Relaxed structures: Fm-3m NdSb(100) on Fm-3m Al(100)

5 cells of NdSb(100) on 13 of Al(100), with [031] along [015]; the film is strained by +0.4% and +0.4% in the plane and +0.1% along its normal. The learned potential PET-MAD placed the film on the substrate, for up to three pairs of terminations. DFT then relaxed up to 6 Å on each side of the interface, with the rest of the substrate held and the rest of the film rigid, and the same atoms of each slab alone.

The interface (78 Al, 20 Nd and 20 Sb atoms), relaxed in r2SCAN+rVV10:
118
Lattice="-8.4381 -5.6254 0 5.6254 -8.4381 0 0 0 35.84" pbc="T T F"
Al -1.409 -12.661 6.589
Al -4.221 -9.848 6.589
Al -1.409 -9.848 6.589
Al 1.404 -9.848 6.589
Al -7.034 -7.035 6.589
Al -4.221 -7.035 6.589
Al -1.409 -7.035 6.589
Al 1.404 -7.035 6.589
Al 4.217 -7.035 6.589
Al -4.221 -4.223 6.589
Al -1.409 -4.223 6.589
Al 1.404 -4.223 6.589
Al -1.409 -1.41 6.589
Al -2.815 -11.252 8.619
Al -0.003 -11.252 8.619
Al -5.628 -8.44 8.619
Al -2.815 -8.44 8.619
Al -0.003 -8.44 8.619
Al 2.81 -8.44 8.619
Al -5.628 -5.627 8.619
Al -2.815 -5.627 8.619
Al -0.002 -5.627 8.619
Al 2.81 -5.627 8.619
Al -2.815 -2.814 8.619
Al -0.002 -2.814 8.619
Al -0.003 -0.002 8.619
Al -1.407 -12.657 10.633
Al -4.219 -9.845 10.633
Al -1.407 -9.845 10.633
Al 1.406 -9.845 10.633
Al -7.032 -7.032 10.633
Al -4.219 -7.032 10.633
Al -1.407 -7.032 10.633
Al 1.406 -7.032 10.633
Al 4.219 -7.032 10.633
Al -4.219 -4.219 10.633
Al -1.407 -4.219 10.633
Al 1.406 -4.219 10.633
Al -1.407 -1.407 10.633
Al -2.812 -14.059 12.626
Al -2.809 -11.251 12.626
Al 0 -11.256 12.625
Al 2.822 -8.452 12.628
Al -5.611 -8.429 12.627
Al -2.826 -8.448 12.626
Al -0.015 -8.428 12.635
Al -5.631 -5.625 12.625
Al -2.803 -5.611 12.635
Al 0.001 -5.624 12.607
Al 2.802 -5.64 12.635
Al -2.823 -2.799 12.626
Al 0.014 -2.823 12.634
Al -1.416 -9.854 14.607
Al -7.02 -7.024 14.608
Al -1.423 -7.034 14.61
Al 1.411 -7.049 14.614
Al 4.227 -7.042 14.607
Al -4.228 -4.208 14.608
Al -1.409 -4.201 14.609
Al 1.425 -4.214 14.612
Al -1.408 -12.655 14.693
Al -4.223 -9.88 14.657
Al 1.373 -9.84 14.653
Al -4.215 -6.999 14.653
Al -1.371 -1.409 14.658
Al 0.001 -5.621 16.42
Al -2.811 -8.442 16.548
Al -2.817 -2.808 16.55
Al -0.006 -11.228 16.645
Al -5.619 -8.437 16.566
Al 2.813 -8.439 16.564
Al -5.603 -5.623 16.635
Al 0.005 -0.024 16.648
Al -2.837 -11.259 16.657
Al -0.064 -8.402 16.714
Al 2.777 -5.687 16.717
Al -2.774 -5.559 16.716
Al 0.065 -2.85 16.719
Sb -5.339 -10.271 19.337
Sb 0.941 -8.667 19.34
Sb -3.084 -6.507 19.348
Sb -0.921 -2.484 19.345
Sb -1.391 -12.607 19.377
Nd -2.116 -9.55 19.446
Nd 3.985 -7.698 19.435
Nd -6.305 -7.233 19.443
Nd 0.006 -5.574 19.545
Nd -3.959 -3.448 19.454
Nd -1.397 -12.608 22.58
Sb -2.236 -9.514 22.593
Nd 0.869 -8.677 22.579
Sb 3.949 -7.822 22.589
Sb -6.181 -7.264 22.592
Nd -3.091 -6.434 22.582
Sb 0.011 -5.577 22.621
Nd 3.112 -4.719 22.577
Sb -3.927 -3.329 22.596
Nd -0.847 -2.474 22.58
Sb -1.398 -12.607 25.748
Sb 0.852 -8.669 25.748
Sb -3.085 -6.419 25.748
Sb 3.103 -4.731 25.748
Sb -0.835 -2.481 25.748
Nd -2.237 -9.516 25.766
Nd 3.951 -7.828 25.766
Nd -6.175 -7.265 25.766
Nd 0.013 -5.578 25.766
Nd -3.925 -3.328 25.766
Nd -1.394 -12.604 28.919
Nd 0.856 -8.666 28.919
Nd -3.082 -6.416 28.919
Nd 3.106 -4.728 28.919
Nd -0.832 -2.478 28.919
Sb -2.241 -9.509 29.078
Sb 3.947 -7.821 29.078
Sb -6.178 -7.259 29.078
Sb 0.01 -5.571 29.078
Sb -3.928 -3.321 29.078

The strained slab of Fm-3m NdSb(100) alone (20 Nd and 20 Sb atoms), relaxed in r2SCAN+rVV10:
40
Lattice="-8.4381 -5.6254 0 5.6254 -8.4381 0 0 0 23.04" pbc="T T F"
Sb -1.396 -12.612 6.714
Sb 0.854 -8.674 6.714
Sb -3.084 -6.424 6.714
Sb 3.104 -4.736 6.714
Sb -0.834 -2.486 6.714
Nd -2.24 -9.518 6.894
Nd 3.948 -7.83 6.894
Nd -6.178 -7.268 6.894
Nd 0.01 -5.58 6.894
Nd -3.928 -3.33 6.894
Nd -1.395 -12.617 9.947
Nd 0.855 -8.679 9.947
Nd -3.083 -6.429 9.947
Nd 3.105 -4.742 9.947
Nd -0.833 -2.491 9.947
Sb -2.239 -9.523 9.993
Sb 3.949 -7.835 9.993
Sb -6.177 -7.273 9.993
Sb 0.011 -5.585 9.993
Sb -3.927 -3.335 9.993
Sb -1.397 -12.622 13.145
Sb 0.853 -8.684 13.145
Sb -3.084 -6.434 13.145
Sb 3.104 -4.746 13.145
Sb -0.834 -2.496 13.145
Nd -2.236 -9.531 13.163
Nd 3.952 -7.843 13.163
Nd -6.174 -7.28 13.163
Nd 0.014 -5.593 13.163
Nd -3.924 -3.343 13.163
Nd -1.393 -12.619 16.316
Nd 0.857 -8.681 16.316
Nd -3.081 -6.431 16.316
Nd 3.107 -4.744 16.316
Nd -0.831 -2.493 16.316
Sb -2.24 -9.524 16.475
Sb 3.948 -7.836 16.475
Sb -6.177 -7.274 16.475
Sb 0.011 -5.586 16.475
Sb -3.927 -3.336 16.475
